Relaxed point defects in TiSi2 (Fddd)

Each is one defect in a periodic cell, named by the atoms that it adds and removes. Nearby atoms may have rearranged, and its site needn't be the most stable one. Unless it was free, the lattice is the bulk crystal's, which may come from another functional.

S in place of one Si atom (SSi31Ti16), relaxed in r2SCAN:
48
Lattice="-4.7774 8.2286 0 -4.7774 -8.2286 0 4.7774 0 8.5234" pbc="T T T"
Ti -4.175 -7.126 1.067
S -4.175 -4.385 1.067
Ti -6.514 -3.117 1.061
Ti -1.836 -3.117 1.073
Si -4.175 -1.673 1.067
Si -6.576 -0.316 1.067
Si -1.775 -0.317 1.067
Ti -4.175 1.032 1.067
Si -6.481 2.303 1.067
Si -1.869 2.302 1.068
Si -4.175 3.817 1.067
Si -4.175 6.503 1.067
Ti -0.56 3.109 3.134
Si -2.959 -6.488 3.212
Si -0.578 -2.353 3.186
Si -5.374 -2.32 3.215
Ti -2.976 -1.035 3.197
Si -5.365 0.305 3.202
Si -0.585 0.32 3.193
Si -2.99 1.742 3.216
Ti -5.362 3.096 3.201
Si -2.966 4.427 3.188
Ti -2.982 7.198 3.2
Si -2.906 -3.779 3.288
Ti -1.786 -7.204 5.329
Si -1.786 -4.467 5.329
Ti -4.184 -3.089 5.338
Ti 0.611 -3.089 5.319
Si -1.786 -1.75 5.329
Si -4.17 -0.312 5.334
Si 0.598 -0.312 5.324
Ti -1.786 1.017 5.329
Si -4.168 2.366 5.343
Si 0.596 2.366 5.315
Si -1.786 3.793 5.329
Si -1.786 6.473 5.329
Si -0.614 -6.488 7.446
Si -0.667 -3.779 7.37
Si 1.802 -2.319 7.443
Si -0.583 1.742 7.442
Si -2.994 -2.353 7.472
Ti -0.597 -1.035 7.46
Si -2.988 0.32 7.465
Si 1.793 0.305 7.456
Ti -3.013 3.109 7.524
Ti 1.789 3.096 7.457
Si -0.607 4.427 7.47
Ti -0.591 7.198 7.458
